Relaxed structures from a DFT study of O3 adsorbed on bare RuAl(110)

They can include metastable forms and reference structures, such as a clean host or a free molecule. Learned potentials proposed many of the starting structures, and made any amorphous part.

A slab (Al32O3Ru32), relaxed in r2SCAN+rVV10 with the first 32 atoms held:
67
Lattice="11.9071 0 0 -5.9535 8.4196 0 0 0 23" pbc="T T F"
Al 1.488 0 5
Al 4.465 0 5
Al 7.442 0 5
Al 10.419 0 5
Ru 0 2.105 5
Ru 2.977 2.105 5
Ru 5.954 2.105 5
Ru 8.93 2.105 5
Al -1.488 4.21 5
Al 1.488 4.21 5
Al 4.465 4.21 5
Al 7.442 4.21 5
Ru -2.977 6.315 5
Ru 0 6.315 5
Ru 2.977 6.315 5
Ru 5.954 6.315 5
Ru 0 0 7.105
Ru 2.977 0 7.105
Ru 5.954 0 7.105
Ru 8.93 0 7.105
Al -1.488 2.105 7.105
Al 1.488 2.105 7.105
Al 4.465 2.105 7.105
Al 7.442 2.105 7.105
Ru -2.977 4.21 7.105
Ru 0 4.21 7.105
Ru 2.977 4.21 7.105
Ru 5.954 4.21 7.105
Al -4.465 6.315 7.105
Al -1.488 6.315 7.105
Al 1.488 6.315 7.105
Al 4.465 6.315 7.105
Al 1.477 0.022 9.176
Al 10.423 0.028 9.171
Ru 0.009 2.128 9.189
Ru 2.979 2.114 9.219
Ru 5.958 2.092 9.185
Ru 8.925 2.114 9.172
Al -1.496 4.227 9.201
Al 1.469 4.237 9.156
Al 4.486 4.2 9.171
Al 7.433 4.214 9.17
Ru -3.014 6.331 9.218
Ru 0 6.318 9.183
Ru 3.021 6.292 9.242
Al -1.483 8.405 9.154
Al 1.505 8.401 9.199
Ru 5.941 6.328 9.265
Al 4.494 1.985 11.208
Al -1.465 2.158 11.239
Ru 0.028 0.097 11.314
Al 7.439 1.969 11.301
Al 1.464 2.254 11.282
Ru 5.95 4.039 11.332
Ru 8.863 4.136 11.273
Ru 3.001 4.207 11.309
Ru 0.029 4.293 11.289
Al -1.553 6.243 11.306
Al 1.516 6.371 11.287
Ru -0.05 8.344 11.272
Ru -2.954 8.379 11.308
Ru 3.062 8.403 11.27
Al 7.46 6.207 11.38
Al 4.643 6.424 11.627
O 1.605 0.841 12.386
O 4.462 4.809 12.441
O 6.203 6.808 12.504

A slab (Al32O3Ru32), relaxed in r2SCAN+rVV10 with the first 32 atoms held:
67
Lattice="11.9071 0 0 -5.9535 8.4196 0 0 0 23" pbc="T T F"
Al 1.488 0 5
Al 4.465 0 5
Al 7.442 0 5
Al 10.419 0 5
Ru 0 2.105 5
Ru 2.977 2.105 5
Ru 5.954 2.105 5
Ru 8.93 2.105 5
Al -1.488 4.21 5
Al 1.488 4.21 5
Al 4.465 4.21 5
Al 7.442 4.21 5
Ru -2.977 6.315 5
Ru 0 6.315 5
Ru 2.977 6.315 5
Ru 5.954 6.315 5
Ru 0 0 7.105
Ru 2.977 0 7.105
Ru 5.954 0 7.105
Ru 8.93 0 7.105
Al -1.488 2.105 7.105
Al 1.488 2.105 7.105
Al 4.465 2.105 7.105
Al 7.442 2.105 7.105
Ru -2.977 4.21 7.105
Ru 0 4.21 7.105
Ru 2.977 4.21 7.105
Ru 5.954 4.21 7.105
Al -4.465 6.315 7.105
Al -1.488 6.315 7.105
Al 1.488 6.315 7.105
Al 4.465 6.315 7.105
Al 1.47 0.027 9.167
Al 4.478 0.019 9.173
Al 7.443 0.004 9.189
Al 10.419 0.018 9.158
Ru 0.016 2.119 9.211
Ru 2.987 2.116 9.248
Ru 5.945 2.114 9.201
Ru 8.924 2.104 9.194
Al -1.493 4.201 9.186
Al 1.502 4.238 9.159
Al 4.45 4.238 9.187
Al 7.44 4.211 9.185
Ru -2.976 6.32 9.207
Ru -0.015 6.316 9.201
Ru 2.977 6.343 9.182
Ru 5.962 6.323 9.201
Ru 5.941 4.115 11.241
Ru 0.05 4.17 11.249
Al 4.456 6.192 11.245
Al 1.505 6.329 11.246
Ru -3.003 8.231 11.167
Ru 0.023 8.399 11.248
Al -1.499 2.148 11.277
Ru -2.972 4.213 11.26
Ru 2.903 4.199 11.272
Ru 3.048 8.397 11.283
Ru 5.872 8.393 11.262
Al 1.515 1.952 11.419
Al 7.549 2.072 11.352
Al 7.297 6.239 11.382
Al -1.362 6.268 11.399
Al 4.319 1.965 11.512
O 5.961 2.115 12.272
O -2.991 6.23 12.268
O 2.893 2.456 12.504

A slab (Al32O3Ru32), relaxed in rev-vdW-DF2 with the first 32 atoms held:
67
Lattice="11.9714 0 0 -5.9857 8.465 0 0 0 23.1242" pbc="T T F"
Al 1.496 0 5.027
Al 4.489 0 5.027
Al 7.482 0 5.027
Al 10.475 0 5.027
Ru 0 2.116 5.027
Ru 2.993 2.116 5.027
Ru 5.986 2.116 5.027
Ru 8.978 2.116 5.027
Al -1.496 4.233 5.027
Al 1.496 4.233 5.027
Al 4.489 4.233 5.027
Al 7.482 4.233 5.027
Ru -2.993 6.349 5.027
Ru 0 6.349 5.027
Ru 2.993 6.349 5.027
Ru 5.986 6.349 5.027
Ru 0 0 7.143
Ru 2.993 0 7.143
Ru 5.986 0 7.143
Ru 8.978 0 7.143
Al -1.496 2.116 7.143
Al 1.496 2.116 7.143
Al 4.489 2.116 7.143
Al 7.482 2.116 7.143
Ru -2.993 4.233 7.143
Ru 0 4.233 7.143
Ru 2.993 4.233 7.143
Ru 5.986 4.233 7.143
Al -4.489 6.349 7.143
Al -1.496 6.349 7.143
Al 1.496 6.349 7.143
Al 4.489 6.349 7.143
Al 1.505 0.018 9.239
Al 10.463 0.011 9.221
Ru -0.001 2.122 9.226
Ru 2.999 2.115 9.225
Ru 5.984 2.121 9.231
Ru 8.978 2.122 9.229
Al -1.511 4.24 9.225
Al 1.509 4.215 9.236
Al 4.494 4.238 9.223
Al 7.476 4.24 9.219
Al -1.485 8.447 9.204
Al 1.493 8.462 9.218
Ru -3.007 6.349 9.261
Ru 0.01 6.347 9.259
Ru 2.994 6.349 9.294
Ru 5.989 6.348 9.288
Ru 3.12 0.041 11.311
Ru -0.041 0.2 11.308
Al 4.558 2.063 11.31
Al 7.455 2.12 11.255
Ru -0.045 4.095 11.291
Ru 8.904 0.063 11.373
Al 1.597 2.118 11.412
Al 10.335 2.155 11.419
Ru 3.097 4.163 11.36
Ru 5.985 4.174 11.408
Ru 8.884 4.245 11.37
Al 1.466 6.074 11.397
Al -1.483 6.269 11.354
Al 4.521 6.604 11.385
Al -4.507 6.664 11.42
Ru 0.018 8.447 11.373
O 4.506 5.164 12.443
O 7.441 5.186 12.436
O 1.498 7.538 12.435

A slab (Al32O3Ru32), relaxed in vdW-DF2 with the first 32 atoms held:
67
Lattice="12.2309 0 0 -6.1155 8.6486 0 0 0 23.6256" pbc="T T F"
Al 1.528 0 5.136
Al 4.586 0 5.136
Al 7.644 0 5.136
Al 10.702 0 5.136
Ru 0 2.162 5.136
Ru 3.058 2.162 5.136
Ru 6.116 2.162 5.136
Ru 9.173 2.162 5.136
Al -1.529 4.324 5.136
Al 1.529 4.324 5.136
Al 4.586 4.324 5.136
Al 7.644 4.324 5.136
Ru -3.058 6.487 5.136
Ru 0 6.487 5.136
Ru 3.058 6.487 5.136
Ru 6.116 6.487 5.136
Ru 0 0 7.298
Ru 3.058 0 7.298
Ru 6.116 0 7.298
Ru 9.173 0 7.298
Al -1.528 2.162 7.298
Al 1.529 2.162 7.298
Al 4.586 2.162 7.298
Al 7.644 2.162 7.298
Ru -3.058 4.324 7.298
Ru 0 4.324 7.298
Ru 3.058 4.324 7.298
Ru 6.116 4.324 7.298
Al -4.586 6.487 7.298
Al -1.528 6.487 7.298
Al 1.529 6.487 7.298
Al 4.586 6.487 7.298
Al 1.539 0.021 9.436
Al 10.682 0.013 9.422
Ru 0.001 2.171 9.412
Ru 3.063 2.159 9.415
Ru 6.115 2.167 9.424
Ru 9.173 2.17 9.423
Al -1.553 4.334 9.422
Al 1.552 4.304 9.435
Al 4.595 4.334 9.422
Al 7.634 4.334 9.419
Al -1.511 8.626 9.399
Al 1.525 8.643 9.415
Ru -3.077 6.491 9.463
Ru 0.014 6.478 9.462
Ru 3.059 6.486 9.504
Ru 6.119 6.493 9.499
Al 4.664 2.12 11.538
Al 7.609 2.167 11.485
Ru -0.05 4.144 11.529
Ru 3.212 0.045 11.559
Ru 9.083 0.076 11.628
Ru -0.038 0.243 11.555
Ru 3.163 4.239 11.611
Ru 9.084 4.326 11.619
Al -1.51 6.376 11.58
Al 4.628 6.81 11.648
Ru -0.003 8.638 11.624
Al 1.662 2.156 11.675
Al 10.529 2.196 11.686
Ru 6.117 4.258 11.66
Al 1.483 6.146 11.657
Al -4.612 6.873 11.694
O 4.598 5.343 12.662
O 7.611 5.364 12.656
O 1.513 7.63 12.657
